Relaxed structures: Hf3Pt

In Hf3Pt, every Hf atom was replaced by Ti or Zr. Each began in the structure of Hf3Pt, and the atoms and the lattice relaxed within its symmetry.

Hf3Pt (Cmcm), relaxed in PBEsol (our DFT code):
{"group": "Cmcm", "cell": {"a": 3.243, "b": 10.837, "c": 9.124}, "sites": [["Hf", "4c", 0, 0.0665, 0.75], ["Hf", "8f", 0, 0.3692, 0.5433], ["Pt", "4c", 0, 0.2279, 0.25]]}

Hf3Pt (Cmcm), relaxed in N12 (VASP):
{"group": "Cmcm", "cell": {"a": 3.234, "b": 10.945, "c": 9.032}, "sites": [["Hf", "4c", 0, 0.065, 0.75], ["Hf", "8f", 0, 0.3692, 0.5454], ["Pt", "4c", 0, 0.2319, 0.25]]}

Hf3Pt (Cmcm), relaxed in HSE06 (our DFT code):
{"group": "Cmcm", "cell": {"a": 3.299, "b": 11.243, "c": 9.01}, "sites": [["Hf", "4c", 0, 0.0653, 0.75], ["Hf", "8f", 0, 0.3707, 0.5495], ["Pt", "4c", 0, 0.2327, 0.25]]}

Ti3Pt (Cmcm), relaxed in N12 (VASP):
{"group": "Cmcm", "cell": {"a": 2.927, "b": 10.067, "c": 8.856}, "sites": [["Pt", "4c", 0, 0.2249, 0.25], ["Ti", "4c", 0, 0.0606, 0.75], ["Ti", "8f", 0, 0.3719, 0.5348]]}

Ti3Pt (Cmcm), relaxed in r2SCAN (our DFT code):
{"group": "Cmcm", "cell": {"a": 3.014, "b": 10.34, "c": 8.67}, "sites": [["Pt", "4c", 0, 0.229, 0.25], ["Ti", "4c", 0, 0.0614, 0.75], ["Ti", "8f", 0, 0.374, 0.5401]]}

Ti3Pt (Cmcm), relaxed in HSE06 (our DFT code) (doubtful: it relaxed to a cell whose proportions differ from the given one's by over 8%):
{"group": "Cmcm", "cell": {"a": 2.997, "b": 10.553, "c": 8.491}, "sites": [["Pt", "4c", 0, 0.2331, 0.25], ["Ti", "4c", 0, 0.057, 0.75], ["Ti", "8f", 0, 0.3761, 0.5428]]}

Zr3Pt (Cmcm), relaxed in N12 (VASP):
{"group": "Cmcm", "cell": {"a": 3.289, "b": 10.719, "c": 9.426}, "sites": [["Pt", "4c", 0, 0.2218, 0.25], ["Zr", "4c", 0, 0.0729, 0.75], ["Zr", "8f", 0, 0.3686, 0.5433]]}

Zr3Pt (Cmcm), relaxed in r2SCAN (our DFT code):
{"group": "Cmcm", "cell": {"a": 3.34, "b": 10.797, "c": 9.467}, "sites": [["Pt", "4c", 0, 0.2206, 0.25], ["Zr", "4c", 0, 0.0759, 0.75], ["Zr", "8f", 0, 0.3686, 0.5446]]}

Zr3Pt (Cmcm), relaxed in HSE06 (our DFT code):
{"group": "Cmcm", "cell": {"a": 3.319, "b": 10.886, "c": 9.433}, "sites": [["Pt", "4c", 0, 0.2231, 0.25], ["Zr", "4c", 0, 0.0752, 0.75], ["Zr", "8f", 0, 0.3691, 0.5464]]}

Ti3Pt (Cmcm), held on the lattice of Hf3Pt, relaxed in PBEsol (our DFT code):
{"group": "Cmcm", "cell": {"a": 3.243, "b": 10.837, "c": 9.124}, "sites": [["Pt", "4c", 0, 0.2249, 0.25], ["Ti", "4c", 0, 0.0772, 0.75], ["Ti", "8f", 0, 0.3708, 0.5494]]}

Ti3Pt (Cmcm), held on the lattice of Hf3Pt, relaxed in r2SCAN (our DFT code):
{"group": "Cmcm", "cell": {"a": 3.287, "b": 11.07, "c": 9.077}, "sites": [["Pt", "4c", 0, 0.2251, 0.25], ["Ti", "4c", 0, 0.0778, 0.75], ["Ti", "8f", 0, 0.3727, 0.5547]]}

Ti3Pt (Cmcm), held on the lattice of Hf3Pt, relaxed in HSE06 (our DFT code):
{"group": "Cmcm", "cell": {"a": 3.297, "b": 11.242, "c": 9.014}, "sites": [["Pt", "4c", 0, 0.225, 0.25], ["Ti", "4c", 0, 0.0711, 0.75], ["Ti", "8f", 0, 0.3753, 0.5595]]}
